Relaxed structures: P-6m2 MoC(11-20) on I4/mmm NbPd3(112)

2 cells of MoC(11-20) on 1 of NbPd3(112), with [1-100] along [11-1]; the film is strained by −2.3% and −3.6% in the plane and +1.8% along its normal. The learned potential PET-MAD placed the film on the substrate, for up to three pairs of terminations. DFT then relaxed up to 6 Å on each side of the interface, with the rest of the substrate held and the rest of the film rigid, and the same atoms of each slab alone.

The interface (16 C, 16 Mo, 6 Nb and 18 Pd atoms), relaxed in r2SCAN+rVV10:
56
Lattice="4.8551 0 0 0 5.5102 0 0 0 38.4" pbc="T T F"
Pd 1.896 0.001 7.373
Pd 4.288 1.378 7.437
Pd 4.288 4.139 7.441
Nb 1.923 2.757 7.604
Nb 3.44 5.51 9.604
Pd 1.03 1.377 9.706
Pd 3.478 2.754 9.69
Pd 1.031 4.133 9.707
Pd 0.165 0 11.955
Pd 2.592 1.378 11.955
Nb 0.165 2.755 11.955
Pd 2.592 4.133 11.955
Nb 1.721 0 14.245
Pd 4.162 1.376 14.196
Pd 1.728 2.755 14.229
Pd 4.162 4.133 14.196
Nb 3.353 2.755 16.441
Pd 3.259 5.509 16.396
Pd 0.827 1.382 16.508
Pd 0.827 4.128 16.508
Pd 2.47 1.362 18.584
Pd 2.47 4.146 18.584
Nb 4.828 5.509 19.095
Pd 4.796 2.754 19.191
C 0.653 1.34 20.78
Mo 2.238 2.754 20.814
C 0.653 4.168 20.779
Mo 2.251 5.509 20.888
Mo 4.684 2.754 22.226
C 3.04 1.388 22.284
C 3.04 4.12 22.284
Mo 4.682 5.509 22.252
C 0.595 1.383 23.738
C 0.595 4.125 23.738
Mo 2.241 2.754 23.757
Mo 2.24 5.509 23.769
C 3.028 1.376 25.23
Mo 4.665 2.754 25.218
C 3.028 4.132 25.23
Mo 4.666 5.509 25.222
Mo 2.235 0 26.707
C 0.6 1.374 26.701
Mo 2.235 2.755 26.707
C 0.6 4.129 26.701
C 3.026 1.373 28.176
Mo 4.658 2.754 28.177
C 3.026 4.128 28.176
Mo 4.658 5.509 28.177
C 0.612 1.371 29.656
Mo 2.251 2.754 29.657
C 0.612 4.127 29.656
Mo 2.251 5.509 29.657
C 3.144 1.37 30.965
C 3.144 4.125 30.965
Mo 4.607 -0.001 31.05
Mo 4.607 2.755 31.05

The strained slab of P-6m2 MoC(11-20) alone (16 C and 16 Mo atoms), relaxed in r2SCAN+rVV10:
32
Lattice="4.8551 0 0 0 5.5102 0 0 0 24" pbc="T T F"
Mo 2.184 0 6.901
Mo 2.184 2.755 6.901
C 0.713 1.377 6.967
C 0.713 4.132 6.967
Mo 4.662 0 8.313
C 3.029 1.377 8.319
Mo 4.662 2.755 8.313
C 3.029 4.132 8.319
Mo 2.226 0 9.794
C 0.589 1.377 9.792
Mo 2.226 2.755 9.794
C 0.589 4.132 9.792
Mo 4.648 0 11.264
C 3.015 1.377 11.268
Mo 4.648 2.755 11.264
C 3.015 4.132 11.268
Mo 2.221 0.001 12.744
C 0.586 1.375 12.739
Mo 2.221 2.756 12.744
C 0.586 4.13 12.739
Mo 4.644 0 14.214
C 3.011 1.374 14.213
Mo 4.644 2.755 14.214
C 3.011 4.129 14.213
Mo 2.236 0 15.694
C 0.598 1.372 15.693
Mo 2.236 2.755 15.694
C 0.598 4.128 15.693
C 3.13 1.371 17.002
C 3.13 4.126 17.002
Mo 4.593 0 17.087
Mo 4.593 2.756 17.087
